Relaxed structures from a DFT study of these cases:
- MoO2Cl2 adsorbed on a full inhibitor layer of butanal (bound by butanal → C4H7O* + H*; 3.8 per nm²) on bare C54-TiSi2(001)
- the reaction MoO2Cl2 → MoOCl2* + O* at a full inhibitor layer of butanal (bound by butanal → C4H7O* + H*; 3.8 per nm²) on bare C54-TiSi2(001)
- MoO2Cl2 adsorbed on a full inhibitor layer of butanal (bound by butanal → C4H7O* + H*; 3.8 per nm²), less one molecule per cell, on bare C54-TiSi2(001)
- the reaction MoO2Cl2 → MoO2Cl* + Cl* at a full inhibitor layer of butanal (bound by butanal → C4H7O* + H*; 3.8 per nm²), less one molecule per cell, on bare C54-TiSi2(001)

They can include metastable forms and reference structures, such as a clean host or a free molecule. Learned potentials proposed many of the starting structures, and made any amorphous part.

A slab (C24H48O6Si64Ti32), relaxed in r2SCAN+rVV10 with the first 48 atoms held:
174
Lattice="12.5473 0 0 -1.763 12.492 0 0 0 25" pbc="T T F"
Si 4.962 0.254 6
Ti 2.242 0.781 6
Si 12.07 1.307 6
Si 9.447 1.816 6
Ti 6.727 2.342 6
Si 4.008 2.869 6
Si 1.384 3.377 6
Ti 11.212 3.904 6
Si 8.493 4.43 6
Si 5.869 4.939 6
Ti 3.15 5.465 6
Si 0.43 5.992 6
Si 10.354 6.5 6
Ti 7.634 7.027 6
Si 4.915 7.553 6
Si 2.292 8.062 6
Ti -0.428 8.588 6
Si 9.4 9.115 6
Si 6.776 9.623 6
Ti 4.057 10.15 6
Si 1.338 10.676 6
Si -1.286 11.184 6
Ti 8.542 11.711 6
Si 5.822 12.238 6
Ti 0 0 8.127
Si 9.828 0.527 8.127
Si 7.204 1.035 8.127
Ti 4.485 1.562 8.127
Si 1.765 2.088 8.127
Si 11.689 2.596 8.127
Ti 8.97 3.123 8.127
Si 6.25 3.65 8.127
Si 3.627 4.158 8.127
Ti 0.907 4.684 8.127
Si 10.735 5.211 8.127
Si 8.112 5.719 8.127
Ti 5.392 6.246 8.127
Si 2.673 6.773 8.127
Si 0.049 7.281 8.127
Ti 9.877 7.808 8.127
Si 7.158 8.334 8.127
Si 4.534 8.842 8.127
Ti 1.815 9.369 8.127
Si -0.905 9.896 8.127
Si 9.019 10.404 8.127
Ti 6.299 10.931 8.127
Si 3.58 11.457 8.127
Si 0.956 11.965 8.127
Ti 2.693 3.119 10.205
Si -0.002 3.677 10.208
Si 4.457 5.206 10.233
Si 6.314 7.248 10.227
Si 3.599 0.541 10.294
Si 0.897 1.03 10.258
Ti 10.788 1.593 10.296
Si 8.066 2.161 10.285
Si 5.407 2.565 10.331
Si 9.838 4.203 10.268
Ti 7.158 4.675 10.262
Si 1.872 5.696 10.285
Ti -0.865 6.239 10.278
Si 8.952 6.809 10.296
Ti 3.603 7.761 10.285
Si 0.916 8.348 10.286
Si 10.746 8.823 10.271
Ti 8.044 9.37 10.313
Si 5.368 9.933 10.269
Si 2.717 10.39 10.328
Ti 0.006 10.949 10.292
Si 9.879 11.448 10.321
Si 7.194 11.971 10.346
Ti 4.521 12.483 10.307
Si 11.122 0.159 12.345
Ti 0.49 2.424 12.291
Si 10.588 3.171 12.333
Si 2.232 4.399 12.303
Si 6.643 6.023 12.269
Si 11.423 7.637 12.338
Ti 5.767 8.552 12.345
Si 3.335 9.124 12.329
Si 6.057 1.33 12.395
Si 2.951 1.82 12.367
Ti 4.866 3.975 12.415
Si -0.15 4.944 12.407
Ti 9.403 5.517 12.441
Ti 1.453 7.125 12.449
Si 0.275 9.583 12.363
Si 7.698 10.787 12.447
Si -0.296 12.448 12.351
Ti 8.625 0.976 12.513
Si 7.35 3.441 12.545
Si 4.078 6.469 12.534
Si 8.185 8.025 12.475
Ti 10.234 10.007 12.548
Si 4.763 11.074 12.452
Ti 2.25 11.785 12.492
O 3.964 2.41 13.611
O 9.655 2.495 13.634
C 8.884 3.746 13.622
H 0.254 5.936 13.634
H 2.881 6.727 13.597
O 10.461 6.936 13.573
H 4.798 7.584 13.609
H 7.088 8.384 13.618
O 1.26 10.187 13.614
H 3.671 11.424 13.598
C -1.732 12.383 13.641
C 4.709 1.094 13.707
H 6.261 3.952 13.677
C 9.589 8.143 13.704
C 2.059 8.9 13.723
C 6.241 11.168 13.749
O 8.176 0.047 14.076
O 10.665 11.046 14.085
H 0.123 1.931 14.435
C 0.137 0.874 14.803
H 8.639 5.535 14.773
C 9.036 4.512 14.912
H 6.111 9.329 14.9
C 5.971 10.408 15.049
H 10.11 4.626 15.127
C 4.864 0.81 15.185
H 3.405 8.134 15.189
C 9.312 8.404 15.161
C 2.532 8.794 15.152
H 8.755 9.341 15.226
H 10.591 0.734 15.279
H 1.106 0.766 15.308
H 4.914 10.531 15.32
H 3.558 12.321 15.331
H 6.693 1.856 15.465
H 2.881 9.79 15.469
H 3.862 0.753 15.635
H 8.642 7.627 15.568
H 11.22 9.248 15.588
C 11.547 0.754 15.813
H 5.266 2.838 15.784
H 1.11 7.335 15.829
C 5.702 1.845 15.927
H 7.874 10.913 15.94
H 7.273 3.951 16.009
H 11.099 7.54 15.984
C 10.563 8.493 16.025
H 0.643 8.997 16.144
H 8.647 2.881 16.246
C 8.355 3.932 16.153
C 1.491 8.31 16.155
C 6.819 10.879 16.228
H 11.409 2.85 16.332
H 9.886 12.278 16.312
H 6.547 11.91 16.466
C 11.555 1.886 16.829
H 6.94 8.96 17.236
H 8.435 5.755 17.325
C 5.825 1.531 17.41
H -0.043 1.932 17.369
C 8.736 4.707 17.406
C 6.619 9.984 17.443
C 10.245 8.856 17.467
H 9.744 9.826 17.523
H 6.267 0.543 17.564
H 10.758 1.768 17.565
H 9.817 4.686 17.568
H 2.906 7.517 17.596
C 2.063 8.213 17.562
H 5.564 9.946 17.729
H 4.846 1.534 17.897
H 6.454 2.261 17.923
H 9.584 8.117 17.929
H 2.425 9.186 17.906
H 11.153 8.913 18.071
H 8.256 4.291 18.293
H 1.315 7.866 18.277
H 7.185 10.342 18.305

A slab (C24Cl2H48MoO8Si64Ti32, net moment 0.6 μB), relaxed in r2SCAN+rVV10 with the first 48 atoms held:
179
Lattice="12.5473 0 0 -1.763 12.492 0 0 0 25" pbc="T T F"
Si 4.962 0.254 6
Ti 2.242 0.781 6
Si 12.07 1.307 6
Si 9.447 1.816 6
Ti 6.727 2.342 6
Si 4.008 2.869 6
Si 1.384 3.377 6
Ti 11.212 3.904 6
Si 8.493 4.43 6
Si 5.869 4.939 6
Ti 3.15 5.465 6
Si 0.43 5.992 6
Si 10.354 6.5 6
Ti 7.634 7.027 6
Si 4.915 7.553 6
Si 2.292 8.062 6
Ti -0.428 8.588 6
Si 9.4 9.115 6
Si 6.776 9.623 6
Ti 4.057 10.15 6
Si 1.338 10.676 6
Si -1.286 11.184 6
Ti 8.542 11.711 6
Si 5.822 12.238 6
Ti 0 0 8.127
Si 9.828 0.527 8.127
Si 7.204 1.035 8.127
Ti 4.485 1.562 8.127
Si 1.765 2.088 8.127
Si 11.689 2.596 8.127
Ti 8.97 3.123 8.127
Si 6.25 3.65 8.127
Si 3.627 4.158 8.127
Ti 0.907 4.684 8.127
Si 10.735 5.211 8.127
Si 8.112 5.719 8.127
Ti 5.392 6.246 8.127
Si 2.673 6.773 8.127
Si 0.049 7.281 8.127
Ti 9.877 7.808 8.127
Si 7.158 8.334 8.127
Si 4.534 8.842 8.127
Ti 1.815 9.369 8.127
Si -0.905 9.896 8.127
Si 9.019 10.404 8.127
Ti 6.299 10.931 8.127
Si 3.58 11.457 8.127
Si 0.956 11.965 8.127
Ti 2.695 3.14 10.247
Si -0.005 3.643 10.214
Ti 7.166 4.683 10.232
Ti -0.872 6.245 10.234
Si 6.298 7.245 10.229
Si 10.769 8.801 10.221
Si 3.592 0.523 10.271
Si 0.894 1.05 10.32
Ti 10.787 1.576 10.314
Si 8.053 2.156 10.294
Si 9.852 4.184 10.267
Si 4.446 5.199 10.263
Si 1.883 5.722 10.262
Si 8.941 6.799 10.278
Ti 3.603 7.766 10.253
Si 0.912 8.357 10.274
Ti 8.042 9.363 10.319
Si 5.37 9.932 10.271
Si 2.712 10.388 10.322
Ti -0.009 10.966 10.316
Si 9.868 11.477 10.344
Ti 4.512 12.486 10.309
Si 5.377 2.588 10.363
Si 7.197 11.98 10.355
Si 2.991 1.711 12.306
Si 10.62 3.183 12.326
Si 2.272 4.498 12.339
Si -0.209 5.014 12.289
Si 6.745 5.976 12.285
Si 11.411 7.61 12.327
Si 3.334 9.11 12.312
Si 6.046 1.362 12.407
Ti 9.431 5.526 12.436
Si 4.029 6.506 12.446
Ti 1.443 7.124 12.431
Ti 5.787 8.551 12.351
Si 0.268 9.564 12.357
Ti 10.199 9.911 12.425
Si 7.699 10.798 12.439
Si 4.753 11.06 12.433
Si 11.189 0.151 12.481
Ti 8.652 0.982 12.534
Ti 0.564 2.545 12.549
Si 7.391 3.432 12.46
Si 8.2 7.986 12.467
Ti 2.245 11.764 12.492
Si -0.358 12.423 12.464
Ti 4.871 4.018 12.623
H 6.224 5.075 13.503
H 0.19 6.012 13.493
H 4.869 7.45 13.545
O 3.872 2.331 13.636
O 9.625 2.515 13.55
H 2.865 6.773 13.552
O 10.482 6.858 13.585
H 7.118 8.351 13.615
O 1.253 10.174 13.602
H 3.661 11.391 13.579
C 4.716 1.049 13.724
C 8.806 3.77 13.685
C 9.612 8.055 13.686
C 2.052 8.883 13.714
C 6.223 11.125 13.729
C -1.676 12.128 13.87
O 8.153 0.005 14.047
O 10.657 10.757 14
O 0.669 2.642 14.365
H 6.032 9.268 14.842
Mo 1.977 3.919 14.904
Cl 4.257 4.887 15.037
C 5.944 10.352 15.017
H 7.788 5.986 15.073
C 9.385 8.396 15.133
C 2.554 8.804 15.135
C 4.999 0.773 15.186
C 8.844 4.099 15.166
H 3.336 8.039 15.19
H 8.94 9.391 15.164
C 0.164 0.177 15.306
H 11.209 1.706 15.34
H 4.898 10.512 15.305
H 3.738 12.298 15.264
H 6.822 1.885 15.363
H 9.858 4.453 15.411
H 3.03 9.765 15.383
H 0.968 0.889 15.451
O 1.125 5.234 15.477
H -1.133 8.963 15.475
H 10.576 0.088 15.551
H 6.822 4.643 15.628
H 8.64 7.718 15.572
H 4.045 0.671 15.716
H 8.733 3.15 15.71
C 7.817 5.086 15.699
C 11.401 0.751 15.832
C 5.868 1.807 15.897
H 5.383 2.783 15.858
H 0.939 7.621 15.914
H 7.875 10.718 15.915
H -1.34 11.776 15.887
C 10.648 8.378 15.983
H 11.029 7.355 16.057
C 1.496 8.518 16.196
H 0.787 9.35 16.223
C 6.82 10.749 16.2
H 6.615 11.793 16.451
Cl 2.543 2.638 16.782
C 8.109 5.468 17.143
H 9.087 5.948 17.235
H 6.821 8.813 17.177
C 11.424 0.949 17.341
C 6.112 1.42 17.348
H 10.056 9.988 17.303
H 6.583 0.435 17.421
C 10.394 8.951 17.369
C 6.571 9.853 17.404
H 7.354 6.154 17.532
H 12.24 1.615 17.632
H 2.824 7.484 17.559
C 2.129 8.328 17.567
H 10.488 1.384 17.698
H 5.519 9.881 17.702
H 6.764 2.139 17.849
H 8.116 4.583 17.783
H 11.57 -0.001 17.863
H 5.171 1.384 17.901
H 9.622 8.385 17.898
H 2.685 9.219 17.873
H -1.248 8.932 17.98
H 1.375 8.129 18.33
H 7.171 10.162 18.261

A slab (C24H48O6Si64Ti32), relaxed in r2SCAN+rVV10 with the first 48 atoms held:
174
Lattice="12.5473 0 0 -1.763 12.492 0 0 0 25" pbc="T T F"
Si 4.962 0.254 6
Ti 2.242 0.781 6
Si 12.07 1.307 6
Si 9.447 1.816 6
Ti 6.727 2.342 6
Si 4.008 2.869 6
Si 1.384 3.377 6
Ti 11.212 3.904 6
Si 8.493 4.43 6
Si 5.869 4.939 6
Ti 3.15 5.465 6
Si 0.43 5.992 6
Si 10.354 6.5 6
Ti 7.634 7.027 6
Si 4.915 7.553 6
Si 2.292 8.062 6
Ti -0.428 8.588 6
Si 9.4 9.115 6
Si 6.776 9.623 6
Ti 4.057 10.15 6
Si 1.338 10.676 6
Si -1.286 11.184 6
Ti 8.542 11.711 6
Si 5.822 12.238 6
Ti 0 0 8.127
Si 9.828 0.527 8.127
Si 7.204 1.035 8.127
Ti 4.485 1.562 8.127
Si 1.765 2.088 8.127
Si 11.689 2.596 8.127
Ti 8.97 3.123 8.127
Si 6.25 3.65 8.127
Si 3.627 4.158 8.127
Ti 0.907 4.684 8.127
Si 10.735 5.211 8.127
Si 8.112 5.719 8.127
Ti 5.392 6.246 8.127
Si 2.673 6.773 8.127
Si 0.049 7.281 8.127
Ti 9.877 7.808 8.127
Si 7.158 8.334 8.127
Si 4.534 8.842 8.127
Ti 1.815 9.369 8.127
Si -0.905 9.896 8.127
Si 9.019 10.404 8.127
Ti 6.299 10.931 8.127
Si 3.58 11.457 8.127
Si 0.956 11.965 8.127
Ti 2.694 3.119 10.202
Si 0.002 3.678 10.207
Si 4.455 5.21 10.23
Si 6.313 7.248 10.228
Si 3.604 0.539 10.298
Si 0.903 1.028 10.255
Ti 10.796 1.592 10.288
Si 8.066 2.154 10.275
Si 5.407 2.568 10.323
Si 9.828 4.198 10.277
Ti 7.157 4.674 10.262
Si 1.872 5.7 10.286
Ti -0.87 6.238 10.289
Si 8.95 6.808 10.299
Ti 3.603 7.763 10.286
Si 0.915 8.347 10.289
Si 10.751 8.816 10.273
Ti 8.044 9.374 10.312
Si 5.367 9.933 10.27
Si 2.715 10.392 10.332
Ti 0.007 10.948 10.292
Si 9.88 11.449 10.32
Si 7.194 11.976 10.345
Ti 4.521 12.479 10.302
Si 11.127 0.175 12.343
Ti 0.496 2.42 12.287
Si 10.619 3.21 12.321
Si 2.236 4.401 12.301
Si 6.653 6.023 12.271
Ti 5.773 8.555 12.344
Si 3.337 9.126 12.33
Si -0.282 12.449 12.346
Si 6.066 1.344 12.375
Si 2.952 1.825 12.361
Ti 4.855 3.975 12.401
Si -0.134 4.947 12.416
Si 11.409 7.632 12.367
Si 0.281 9.579 12.364
Si 7.705 10.797 12.441
Ti 8.633 1.002 12.513
Ti 9.393 5.527 12.455
Si 4.087 6.47 12.537
Ti 1.453 7.128 12.457
Si 8.194 8.027 12.474
Ti 10.242 10.007 12.535
Si 4.764 11.071 12.456
Ti 2.267 11.791 12.509
Si 7.34 3.456 12.555
O 3.968 2.402 13.605
O 9.654 2.511 13.557
H 0.258 5.936 13.648
H 2.889 6.729 13.6
O 10.438 6.908 13.606
H 4.808 7.586 13.61
H 7.095 8.383 13.619
O 1.262 10.185 13.618
H 3.679 11.435 13.62
C -1.722 12.399 13.631
C 4.745 1.107 13.716
C 8.83 3.745 13.708
H 6.231 3.951 13.652
C 9.604 8.149 13.697
C 2.064 8.901 13.731
C 6.249 11.167 13.745
O 8.173 0.05 14.056
O 10.673 11.059 14.066
H 0.178 1.941 14.439
C 0.165 0.881 14.798
H 6.15 9.337 14.908
H 7.869 6.008 15.006
C 9.375 8.504 15.142
C 5.997 10.414 15.052
C 5.022 0.897 15.189
C 8.84 4.083 15.186
H 3.44 8.156 15.178
C 2.56 8.807 15.154
H 8.883 9.479 15.165
H 5.64 0.004 15.312
H 1.132 0.747 15.301
H 10.617 0.839 15.277
H 6.671 2.249 15.346
H 4.941 10.526 15.332
H 9.858 4.41 15.452
H -1.197 9.232 15.484
H 2.906 9.808 15.457
H 6.83 4.738 15.596
H 8.668 7.797 15.601
H 4.075 0.694 15.711
C 7.847 5.133 15.669
C 11.573 0.781 15.807
H 5.124 2.973 15.766
H 8.681 3.152 15.75
C 5.728 2.068 15.871
H 1.154 7.346 15.861
H 7.901 10.96 15.912
H 11.112 7.569 15.999
C 10.646 8.559 15.979
C 1.548 8.317 16.183
H 0.702 9.006 16.205
C 6.852 10.903 16.219
H 9.859 12.279 16.26
H 11.588 2.855 16.426
H 6.564 11.929 16.461
C 11.651 1.86 16.875
C 8.141 5.56 17.099
H 9.136 6.007 17.177
H 7.033 8.989 17.221
C 6.002 1.791 17.342
H 0.043 1.805 17.43
C 10.378 9.045 17.395
C 6.694 10.006 17.437
H 9.951 10.052 17.385
H 6.634 0.907 17.463
H 7.414 6.291 17.459
H 10.833 1.768 17.592
H 3.003 7.508 17.574
C 2.163 8.208 17.571
H 5.646 9.946 17.743
H 6.509 2.633 17.819
H 8.113 4.7 17.774
H 5.073 1.61 17.89
H 9.669 8.394 17.913
H 2.54 9.176 17.909
H -1.252 9.077 17.985
H 1.436 7.859 18.306
H 7.271 10.374 18.287

A slab (C24Cl2H48MoO8Si64Ti32), relaxed in r2SCAN+rVV10 with the first 48 atoms held:
179
Lattice="12.5473 0 0 -1.763 12.492 0 0 0 25" pbc="T T F"
Si 4.962 0.254 6
Ti 2.242 0.781 6
Si 12.07 1.307 6
Si 9.447 1.816 6
Ti 6.727 2.342 6
Si 4.008 2.869 6
Si 1.384 3.377 6
Ti 11.212 3.904 6
Si 8.493 4.43 6
Si 5.869 4.939 6
Ti 3.15 5.465 6
Si 0.43 5.992 6
Si 10.354 6.5 6
Ti 7.634 7.027 6
Si 4.915 7.553 6
Si 2.292 8.062 6
Ti -0.428 8.588 6
Si 9.4 9.115 6
Si 6.776 9.623 6
Ti 4.057 10.15 6
Si 1.338 10.676 6
Si -1.286 11.184 6
Ti 8.542 11.711 6
Si 5.822 12.238 6
Ti 0 0 8.127
Si 9.828 0.527 8.127
Si 7.204 1.035 8.127
Ti 4.485 1.562 8.127
Si 1.765 2.088 8.127
Si 11.689 2.596 8.127
Ti 8.97 3.123 8.127
Si 6.25 3.65 8.127
Si 3.627 4.158 8.127
Ti 0.907 4.684 8.127
Si 10.735 5.211 8.127
Si 8.112 5.719 8.127
Ti 5.392 6.246 8.127
Si 2.673 6.773 8.127
Si 0.049 7.281 8.127
Ti 9.877 7.808 8.127
Si 7.158 8.334 8.127
Si 4.534 8.842 8.127
Ti 1.815 9.369 8.127
Si -0.905 9.896 8.127
Si 9.019 10.404 8.127
Ti 6.299 10.931 8.127
Si 3.58 11.457 8.127
Si 0.956 11.965 8.127
Si 0.907 1.017 10.243
Ti 10.776 1.545 10.235
Si -0.025 3.676 10.203
Si 9.826 4.161 10.232
Ti 7.168 4.67 10.22
Ti 6.267 0.003 10.281
Si 3.581 0.558 10.26
Si 8.059 2.112 10.298
Si 5.409 2.616 10.274
Ti 2.66 3.134 10.332
Si 4.416 5.244 10.301
Ti 11.657 6.273 10.347
Si 8.961 6.738 10.287
Si 6.339 7.248 10.253
Ti 3.626 7.787 10.282
Si 0.928 8.329 10.335
Si 10.81 8.809 10.282
Ti 8.103 9.331 10.34
Si 5.401 9.919 10.279
Si 2.74 10.358 10.313
Ti 0.015 10.955 10.263
Si 9.888 11.467 10.264
Si 7.182 11.965 10.307
Si 1.79 5.778 10.369
Si 11.154 0.166 12.318
Si 5.691 1.377 12.337
Ti 0.435 2.383 12.274
Si 10.434 2.939 12.259
Si -0.632 4.768 12.262
Si 6.816 5.958 12.301
Si 0.294 9.649 12.316
Si -0.267 12.468 12.342
Si 7.374 3.292 12.399
Si 2.198 4.454 12.401
Ti 6.001 8.626 12.392
Si 3.444 9.137 12.367
Ti 10.324 10.205 12.429
Si 7.744 10.811 12.386
Si 4.782 11.135 12.42
Ti 2.299 11.752 12.404
Ti 8.505 0.812 12.531
Ti 4.927 3.98 12.491
Ti 9.369 5.368 12.489
Si 4.175 6.623 12.522
Si 8.474 7.909 12.461
Si 3.164 1.805 12.574
Si 11.451 7.703 12.559
Ti 1.485 7.173 12.803
O 0.639 4.2 13.223
H 5.499 7.277 13.401
H 6.149 5.115 13.485
O 9.572 2.306 13.573
H 7.422 8.344 13.605
O 1.293 10.273 13.568
H 3.732 11.69 13.604
C -1.689 12.296 13.649
C 8.707 3.519 13.712
H -0.139 7.221 13.704
C 9.932 7.413 13.722
C 6.264 11.187 13.68
C 2.16 9.09 13.787
O 10.033 6.036 14.096
O 10.679 10.972 14.118
O 8.239 0.012 14.189
C 4.064 2.443 14.15
H 3.939 6.977 14.226
O 4.364 3.699 14.426
H 0.199 1.844 14.47
Mo 3.133 5.507 14.465
O 1.59 6.457 14.578
H 5.897 9.199 14.562
C 0.153 0.787 14.818
H 9.482 9.235 14.801
H 4.269 0.453 14.927
C 5.994 10.266 14.868
C 9.739 8.196 15.018
H 10.591 0.746 15.239
H 6.524 1.635 15.221
C 8.66 3.787 15.195
H 7.772 5.754 15.161
C 2.667 9.179 15.204
H 1.104 0.642 15.348
C 4.379 1.49 15.268
H 3.116 10.181 15.301
H 5.012 10.52 15.275
H 3.478 8.462 15.362
H -0.774 8.682 15.405
H 9.678 4.063 15.501
H 8.873 7.759 15.533
H 6.656 4.474 15.573
H 8.029 10.236 15.569
H 8.456 2.82 15.681
C 7.68 4.818 15.722
C 11.532 0.673 15.792
Cl 1.918 3.898 15.93
C 10.96 8.167 15.92
H 3.566 1.685 15.985
C 5.721 1.693 15.963
C 7.025 10.357 15.983
H 11.284 7.134 16.074
H 0.866 9.786 16.211
H 9.796 12.163 16.229
Cl 4.584 5.968 16.33
H 1.191 8.053 16.291
C 1.655 9.039 16.338
H 5.743 2.698 16.392
H 6.986 11.37 16.39
H 11.57 2.739 16.453
H 4.203 12.134 16.622
H 6.785 8.309 16.674
C 11.589 1.734 16.881
C 5.955 0.651 17.046
C 6.752 9.328 17.07
H 10.382 9.889 17.102
C 7.925 5.094 17.198
C 10.69 8.85 17.252
H 8.927 5.505 17.354
H 6.913 0.811 17.544
H -0.039 1.657 17.466
H 5.758 9.471 17.502
H 10.743 1.636 17.563
H 7.193 5.8 17.59
C 2.344 9.227 17.685
H 5.17 0.686 17.805
H 7.85 4.175 17.786
H 9.894 8.339 17.799
H 3.118 8.469 17.828
H 2.815 10.212 17.755
H -0.967 8.851 17.882
H 7.482 9.402 17.877
H 1.634 9.139 18.509

A slab (C24Cl2H48MoO8Si64Ti32), relaxed in r2SCAN+rVV10 with the first 48 atoms held:
179
Lattice="12.5473 0 0 -1.763 12.492 0 0 0 25" pbc="T T F"
Si 4.962 0.254 6
Ti 2.242 0.781 6
Si 12.07 1.307 6
Si 9.447 1.816 6
Ti 6.727 2.342 6
Si 4.008 2.869 6
Si 1.384 3.377 6
Ti 11.212 3.904 6
Si 8.493 4.43 6
Si 5.869 4.939 6
Ti 3.15 5.465 6
Si 0.43 5.992 6
Si 10.354 6.5 6
Ti 7.634 7.027 6
Si 4.915 7.553 6
Si 2.292 8.062 6
Ti -0.428 8.588 6
Si 9.4 9.115 6
Si 6.776 9.623 6
Ti 4.057 10.15 6
Si 1.338 10.676 6
Si -1.286 11.184 6
Ti 8.542 11.711 6
Si 5.822 12.238 6
Ti 0 0 8.127
Si 9.828 0.527 8.127
Si 7.204 1.035 8.127
Ti 4.485 1.562 8.127
Si 1.765 2.088 8.127
Si 11.689 2.596 8.127
Ti 8.97 3.123 8.127
Si 6.25 3.65 8.127
Si 3.627 4.158 8.127
Ti 0.907 4.684 8.127
Si 10.735 5.211 8.127
Si 8.112 5.719 8.127
Ti 5.392 6.246 8.127
Si 2.673 6.773 8.127
Si 0.049 7.281 8.127
Ti 9.877 7.808 8.127
Si 7.158 8.334 8.127
Si 4.534 8.842 8.127
Ti 1.815 9.369 8.127
Si -0.905 9.896 8.127
Si 9.019 10.404 8.127
Ti 6.299 10.931 8.127
Si 3.58 11.457 8.127
Si 0.956 11.965 8.127
Si -0.01 3.681 10.245
Ti 7.168 4.677 10.215
Si 4.456 5.249 10.231
Si 1.829 5.78 10.221
Ti 3.609 7.781 10.247
Ti 6.25 0.012 10.344
Si 3.604 0.519 10.275
Si 0.888 1.051 10.3
Ti 10.785 1.569 10.282
Si 8.08 2.126 10.297
Si 5.389 2.6 10.299
Ti 2.697 3.134 10.276
Si 9.869 4.155 10.268
Ti 11.654 6.266 10.333
Si 8.942 6.751 10.287
Si 6.313 7.249 10.258
Si 0.902 8.356 10.278
Si 10.777 8.803 10.278
Ti 8.069 9.316 10.341
Si 5.392 9.902 10.286
Si 2.724 10.35 10.299
Ti 0.003 10.96 10.296
Si 9.874 11.467 10.252
Si 7.164 11.978 10.337
Si 2.253 4.593 12.208
Si 11.12 0.097 12.309
Si 3.091 1.679 12.347
Si 10.667 3.113 12.331
Si 6.811 5.966 12.29
Si 3.35 9.095 12.304
Si 0.265 9.573 12.348
Si 5.877 1.463 12.434
Ti 0.646 2.549 12.415
Si 7.44 3.368 12.382
Ti 4.906 4.022 12.401
Si -0.196 5.016 12.447
Si 11.332 7.724 12.44
Ti 5.885 8.567 12.416
Ti 10.268 10.2 12.408
Si 7.689 10.764 12.393
Si 4.736 11.072 12.429
Ti 2.221 11.646 12.444
Si -0.307 12.437 12.392
Ti 8.598 0.93 12.548
Ti 9.382 5.41 12.487
Si 3.968 6.497 12.471
Ti 1.422 7.147 12.476
Si 8.437 7.947 12.502
H 5.936 5.249 13.413
O 9.7 2.362 13.549
H 4.968 7.301 13.487
H 2.844 6.814 13.612
H 7.377 8.339 13.648
O 1.244 10.152 13.626
H 3.66 11.445 13.602
C 4.412 1.857 13.747
C 8.799 3.535 13.698
H 0.213 6.007 13.686
C 2.069 8.887 13.732
C 6.216 11.088 13.686
C 10.808 12.173 13.653
C 9.97 7.361 13.756
O 10.041 5.997 14.123
O 10.784 10.823 14.098
O 6.446 12.429 14.098
O 4.526 3.229 14.242
H 12.203 1.631 14.504
H 5.751 9.158 14.613
H 2.153 12.411 14.627
Cl 1.583 3.195 14.837
C 12.387 0.602 14.855
C 4.252 0.926 14.943
H 9.537 9.188 14.851
C 5.929 10.217 14.904
H 3.496 8.138 15.125
C 9.777 8.143 15.051
C 2.679 8.867 15.115
H 10.301 0.211 15.216
H 6.277 0.283 15.232
C 8.642 3.738 15.185
H 7.634 5.645 15.153
H 3.136 9.852 15.29
H 4.974 10.537 15.334
H 0.776 0.63 15.426
H 6.578 4.262 15.353
H -0.72 8.568 15.399
H 3.408 1.288 15.546
O 4.457 5.61 15.477
H 8.469 2.743 15.625
H 9.611 4.081 15.574
H 8.912 7.703 15.565
H 7.969 10.068 15.555
C 7.543 4.674 15.653
C 11.237 0.236 15.781
C 5.495 0.782 15.809
Mo 3.636 4.174 15.867
C 11.011 8.079 15.935
H 5.879 1.777 16.046
C 6.985 10.238 15.996
H 11.303 7.035 16.079
H 1.256 7.615 16.127
H 9.639 11.719 16.162
C 1.756 8.573 16.29
H 0.979 9.341 16.341
H 7.012 11.243 16.425
H 10.964 2.242 16.561
H 6.674 8.191 16.649
C 11.127 1.228 16.931
H 2.975 11.543 16.874
O 4.503 3.329 17.041
C 5.197 0.02 17.091
C 6.692 9.201 17.07
H 10.504 9.808 17.139
C 7.572 4.874 17.16
Cl 2.041 5.094 17.279
C 10.784 8.76 17.275
H 12.039 1.239 17.533
H 8.499 5.364 17.471
H 6.732 5.487 17.489
H 3.33 7.782 17.547
H 5.716 9.379 17.53
H 10.294 0.976 17.591
C 2.538 8.533 17.596
H 4.509 0.58 17.727
H 7.506 3.917 17.684
H 4.345 12.328 17.664
H 9.983 8.268 17.832
H 3.003 9.499 17.811
H -0.864 8.731 17.893
H 7.444 9.222 17.86
H 1.894 8.279 18.439
